Relaxed surfaces of TeSn3Ca24O32 (Pm-3m)

Miller indices refer to the conventional cell with roughly a = 9.6 Å. A slab's termination, or an adsorbate's site, needn't be the most stable one. Unless it was free, the lattice is the bulk crystal's, which may come from another functional.

A (100) slab (48 Ca, 64 O, 6 Sn and 2 Te atoms), relaxed in r2SCAN with the first 60 atoms held:
120
Lattice="9.54 0 0 0 9.54 0 0 0 31.9927" pbc="T T F"
O 4.77 0 12.27
O 0 4.77 12.27
Ca 2.398 0 12.545
Ca 7.142 0 12.545
Ca 0 2.398 12.545
Ca 0 7.142 12.545
O 2.384 2.384 12.559
Ca 4.77 2.386 12.557
O 7.156 2.384 12.559
Ca 2.386 4.77 12.557
Ca 7.154 4.77 12.557
O 2.384 7.156 12.559
Ca 4.77 7.154 12.557
O 7.156 7.156 12.559
O 0 0 12.745
O 4.77 4.77 12.836
Te 0 0 14.943
O 2.198 0 14.943
O 7.342 0 14.943
O 0 2.198 14.943
Ca 2.398 2.398 14.943
Ca 7.142 2.398 14.943
O 4.77 2.673 14.943
O 2.673 4.77 14.943
Sn 4.77 4.77 14.943
O 6.867 4.77 14.943
O 4.77 6.867 14.943
Ca 2.398 7.142 14.943
Ca 7.142 7.142 14.943
O 0 7.342 14.943
O 4.77 4.77 17.05
O 0 0 17.141
Ca 2.398 0 17.341
Ca 7.142 0 17.341
Ca 0 2.398 17.341
O 2.384 2.384 17.327
Ca 4.77 2.386 17.328
O 7.156 2.384 17.327
Ca 2.386 4.77 17.328
Ca 7.154 4.77 17.328
Ca 0 7.142 17.341
O 2.384 7.156 17.327
Ca 4.77 7.154 17.328
O 7.156 7.156 17.327
O 4.77 0 17.615
O 0 4.77 17.615
O 2.673 0 19.713
Sn 4.77 0 19.713
O 6.867 0 19.713
O 4.77 2.107 19.713
Ca 2.386 2.386 19.713
Ca 7.154 2.386 19.713
O 0 2.673 19.713
Sn 0 4.77 19.713
O 2.107 4.77 19.713
O 7.433 4.77 19.713
O 0 6.867 19.713
Ca 2.386 7.154 19.713
Ca 7.154 7.154 19.713
O 4.77 7.433 19.713
O 0 0 7.596
O 4.77 4.77 7.598
Ca 2.311 0 7.857
Ca 7.229 0 7.857
Ca 0 2.311 7.857
O 2.385 2.385 7.88
O 7.155 2.385 7.88
Ca 4.77 2.46 7.86
Ca 2.46 4.77 7.86
Ca 7.08 4.77 7.86
Ca 4.77 7.08 7.86
Ca 0 7.229 7.857
O 2.385 7.155 7.88
O 7.155 7.155 7.88
O 4.77 0 8.012
O 0 4.77 8.012
Sn 4.77 0 10.146
Sn 0 4.77 10.146
O 2.675 0 10.168
O 6.865 0 10.168
O 4.77 2.1 10.172
Ca 2.385 2.385 10.184
Ca 7.155 2.385 10.184
O 0 2.675 10.168
O 2.1 4.77 10.172
O 7.44 4.77 10.172
O 0 6.865 10.168
Ca 2.385 7.155 10.184
Ca 7.155 7.155 10.184
O 4.77 7.44 10.172
O 4.77 0 21.81
O 0 4.77 21.81
Ca 2.4 0 22.116
Ca 7.14 0 22.116
Ca 0 2.4 22.116
O 2.383 2.383 22.122
Ca 4.77 2.374 22.076
O 7.157 2.383 22.122
Ca 2.374 4.77 22.076
Ca 7.166 4.77 22.076
Ca 0 7.14 22.116
O 2.383 7.157 22.122
Ca 4.77 7.166 22.076
O 7.157 7.157 22.122
O 4.77 4.77 22.199
O 0 0 22.568
Sn 4.77 4.77 24.255
O 2.081 0 24.381
O 7.459 0 24.381
O 0 2.081 24.381
O 4.77 2.731 24.416
O 2.731 4.77 24.416
O 6.809 4.77 24.416
O 4.77 6.809 24.416
O 0 7.459 24.381
Ca 2.393 2.393 24.521
Ca 7.147 2.393 24.521
Ca 2.393 7.147 24.521
Ca 7.147 7.147 24.521
Te 0 0 24.592
